Relaxed structures: Fd-3m Lu2Sn2O7(110) on R3m GeTe(11-20)

1 cell of Lu2Sn2O7(110) on 3 of GeTe(11-20), with [1-10] along [1-102]; the film is strained by +5.0% and −0.1% in the plane and −1.7% along its normal. The learned potential PET-MAD placed the film on the substrate, for up to three pairs of terminations. DFT then relaxed up to 6 Å on each side of the interface, with the rest of the substrate held and the rest of the film rigid, and the same atoms of each slab alone.

The interface (33 Ge, 20 Lu, 70 O, 20 Sn and 33 Te atoms), relaxed in r2SCAN+rVV10:
176
Lattice="4.6005 6.0019 0 -8.358 6.0019 0 0 0 56" pbc="T T F"
Te -0.215 2.761 7.36
Te -4.253 8.762 7.36
Te 0.066 8.762 7.36
Ge -4.338 6.07 7.63
Ge -0.019 6.07 7.63
Ge 4.301 6.07 7.63
Ge -2.24 2.937 9.241
Ge 2.08 2.937 9.241
Ge -1.959 8.939 9.241
Te -6.555 5.783 9.434
Te -2.236 5.783 9.434
Te 2.084 5.783 9.434
Te -0.178 2.795 11.627
Te -4.216 8.796 11.627
Te 0.103 8.796 11.627
Ge -0.087 0.078 11.706
Ge -4.125 6.08 11.706
Ge 0.194 6.08 11.706
Ge -2.038 2.988 13.691
Ge 2.281 2.988 13.691
Te -6.506 5.795 13.691
Te -2.186 5.795 13.691
Te 2.133 5.795 13.691
Ge -1.757 8.99 13.691
Te -0.167 2.794 15.779
Ge -4.057 5.989 15.779
Ge 0.262 5.989 15.779
Ge 4.582 5.989 15.779
Te -4.206 8.796 15.779
Te 0.114 8.796 15.779
Ge -2.038 2.988 17.867
Ge 2.281 2.988 17.867
Te -6.506 5.795 17.867
Te -2.186 5.795 17.867
Te 2.133 5.795 17.867
Ge -1.757 8.99 17.867
Te -0.167 2.794 19.956
Ge -4.057 5.989 19.956
Ge 0.262 5.989 19.956
Ge 4.582 5.989 19.956
Te -4.206 8.796 19.956
Te 0.114 8.796 19.956
Ge -2.038 2.988 22.044
Ge 2.281 2.988 22.044
Te -6.506 5.795 22.044
Te -2.186 5.795 22.044
Te 2.133 5.795 22.044
Ge -1.757 8.99 22.044
Te -4.136 8.84 24.019
Te -0.201 2.849 24.094
Te 0.066 8.852 24.116
Ge -4.034 6.089 24.176
Ge 0.019 6.085 24.179
Ge 4.443 6.063 24.189
Te -2.173 6.013 26.202
Te 2.197 5.99 26.18
Ge -2.269 3.192 26.34
Te -6.609 5.878 26.252
Ge 2.285 3.149 26.412
Ge -2.009 9.048 26.532
Te -0.057 2.979 27.942
Ge 4.257 5.922 28.008
Te -4.198 9.043 28.397
Te -0.056 9.161 28.399
Ge 0.102 6.476 28.681
Ge -2.633 5.53 30.231
Sn 2.422 6.809 30.34
O -0.653 5.991 30.471
O -2.198 3.754 30.646
Lu 0.063 3.723 30.876
O 2.18 4.82 30.94
O -0.37 1.477 31.079
O 1.714 2.562 32.074
O -2.953 5.936 32.156
Sn -5.055 9.806 32.242
O 1.706 7.229 32.303
O -3.271 10.799 32.314
Sn -7.387 6.738 32.39
Lu -3.041 3.583 32.614
Lu -0.66 6.694 32.587
O -0.473 8.85 32.631
O -0.675 4.418 32.697
O -3.919 8.637 33.437
O -5.908 6.011 33.566
Sn -3.957 6.668 33.911
Lu -1.878 9.687 33.889
O 2.525 4.549 33.972
O -0.017 1.298 34.052
Sn 2.498 6.643 34.116
Lu 0.113 3.72 34.416
O -3.776 4.738 34.4
O -1.997 7.223 34.372
O -2.163 2.652 34.486
O 0.522 6.178 34.494
O -4.705 7.296 35.785
O 3.251 6.12 35.931
Sn -0.79 6.755 35.944
O -2.818 10.453 35.883
Sn -3.113 3.7 35.954
O -1.151 4.647 35.982
Lu -7.328 6.679 36.02
O -0.378 8.777 35.98
Lu -4.967 9.702 36.007
O 1.293 2.9 36.065
O -2.193 2.759 37.472
O -3.992 4.68 37.469
O 0.422 6.184 37.472
O -2.008 7.258 37.472
Lu 0.146 3.716 37.697
Sn -4.031 6.721 37.7
Sn 2.447 6.719 37.699
Lu -1.732 9.72 37.698
O -0.129 1.258 37.925
O 2.485 4.679 37.928
O -6.055 6.186 37.926
O -4.072 8.762 37.925
O 1.514 2.744 39.482
Lu -3.094 3.718 39.479
O -0.929 4.471 39.479
O -3.272 6.188 39.479
Sn -7.272 6.719 39.479
Lu -0.789 6.717 39.477
O 1.687 7.249 39.48
O -0.653 8.969 39.478
Sn -4.971 9.72 39.48
O -3.096 10.694 39.478
O -0.129 1.256 41.032
O 2.487 4.68 41.03
O -6.057 6.184 41.033
O -4.072 8.761 41.033
Lu 0.147 3.718 41.259
Sn -4.032 6.719 41.259
Sn 2.448 6.721 41.26
Lu -1.733 9.718 41.258
O -2.193 2.76 41.486
O -3.994 4.679 41.489
O 0.425 6.186 41.487
O -2.008 7.26 41.485
O 1.267 2.938 42.985
Sn -3.133 3.718 43.023
O -1.216 4.684 43.002
O 3.245 6.121 43.029
Lu -7.197 6.694 43.044
Sn -0.805 6.752 43.026
O -0.368 8.757 42.991
O -4.729 7.236 43.147
Lu -4.923 9.658 43.07
O -2.786 10.462 43.099
O -2.177 2.73 44.497
O 0.446 6.149 44.513
Lu 0.054 3.757 44.607
O -4 4.683 44.566
O -2.022 7.294 44.557
Sn 2.472 6.688 44.763
O -0.074 1.332 45.012
Lu -1.706 9.709 45.01
O 2.456 4.62 45.062
Sn -3.944 6.665 45.069
O -5.972 6.178 45.319
O -4.08 8.691 45.325
Lu -3.064 3.672 46.545
O -0.778 4.31 46.468
Lu -0.735 6.678 46.544
O 1.739 7.253 46.499
O -0.491 8.838 46.494
Sn -7.395 6.732 46.643
O -3.164 10.745 46.592
O -2.968 5.969 46.722
Sn -5.001 9.848 46.692
O 1.725 2.612 47.038
O -0.223 1.255 48.174
Lu 0.044 3.678 48.217
O 2.653 4.792 48.303
Sn 2.279 6.828 48.342
O -2.171 2.881 48.549
O 0.335 6.025 48.464

The strained slab of Fd-3m Lu2Sn2O7(110) alone (20 Lu, 70 O and 20 Sn atoms), relaxed in r2SCAN+rVV10:
110
Lattice="4.6005 6.0019 0 -8.358 6.0019 0 0 0 32" pbc="T T F"
O -2.189 2.891 7.003
O 0.322 5.964 7.128
O 2.733 4.833 7.202
Sn 2.263 6.819 7.182
Lu -0.034 3.627 7.331
O -0.247 1.304 7.396
O 1.688 2.66 8.469
O -2.935 5.926 8.806
Sn -5.005 9.86 8.815
Sn -7.395 6.764 8.897
Lu -3.077 3.653 9.012
Lu -0.742 6.642 8.995
O 1.74 7.26 9.015
O -3.174 10.784 8.965
O -0.813 4.278 9.073
O -0.493 8.801 9.065
O -4.005 8.667 10.074
O -5.972 6.202 10.207
Sn -3.943 6.659 10.431
O -0.068 1.358 10.527
O 2.477 4.601 10.459
Lu -1.774 9.662 10.481
Sn 2.462 6.675 10.742
Lu 0.025 3.729 10.908
O -4.003 4.678 10.925
O -2.027 7.3 10.944
O -2.196 2.716 11.007
O 0.433 6.125 10.967
O -4.756 7.266 12.337
Lu -7.133 6.71 12.439
O -2.794 10.474 12.402
O 1.268 2.947 12.525
Sn -3.149 3.715 12.469
O -1.209 4.669 12.492
O 3.225 6.09 12.466
Sn -0.808 6.75 12.463
O -0.386 8.761 12.519
Lu -4.953 9.72 12.492
O -2.2 2.764 13.995
O -3.999 4.686 13.991
O 0.415 6.19 13.994
O -2.015 7.264 13.994
Lu 0.139 3.722 14.219
Sn -4.038 6.726 14.222
Sn 2.44 6.725 14.22
Lu -1.739 9.725 14.22
O -0.136 1.264 14.447
O 2.479 4.684 14.45
O -6.061 6.191 14.448
O -4.079 8.767 14.447
O 1.508 2.749 16.004
Lu -3.101 3.723 16.001
O -0.936 4.477 16.001
O -3.278 6.193 16.001
Sn -7.279 6.725 16.001
Lu -0.796 6.723 15.999
O 1.681 7.255 16.002
O -0.66 8.975 16
Sn -4.978 9.725 16.002
O -3.103 10.7 16
O -0.136 1.262 17.554
O 2.48 4.686 17.552
O -6.064 6.19 17.555
O -4.078 8.766 17.555
Lu 0.14 3.723 17.781
Sn -4.039 6.725 17.781
Sn 2.441 6.726 17.782
Lu -1.74 9.724 17.78
O -2.2 2.765 18.008
O -4.001 4.684 18.011
O 0.418 6.191 18.009
O -2.014 7.265 18.007
O 1.26 2.943 19.507
Sn -3.139 3.723 19.545
O -1.223 4.69 19.524
Sn -0.812 6.758 19.548
O -0.375 8.762 19.513
O 3.238 6.126 19.551
Lu -7.204 6.7 19.566
Lu -4.929 9.663 19.592
O -2.792 10.467 19.622
O -4.736 7.241 19.669
O -2.184 2.736 21.019
O 0.439 6.155 21.035
Lu 0.047 3.763 21.129
O -4.007 4.689 21.087
O -2.028 7.299 21.079
Sn 2.465 6.694 21.285
O -0.081 1.338 21.534
Lu -1.713 9.715 21.532
O 2.45 4.625 21.584
Sn -3.95 6.671 21.591
O -5.979 6.184 21.841
O -4.086 8.697 21.847
O -0.784 4.316 22.99
O 1.733 7.259 23.021
O -0.497 8.844 23.016
Lu -3.071 3.678 23.067
Lu -0.742 6.684 23.066
O -3.171 10.75 23.114
O -2.974 5.974 23.244
Sn -7.402 6.738 23.165
Sn -5.008 9.854 23.214
O 1.718 2.618 23.56
O -0.23 1.26 24.696
Lu 0.038 3.684 24.739
O 2.646 4.797 24.825
Sn 2.272 6.833 24.864
O 0.329 6.031 24.986
O -2.177 2.887 25.071
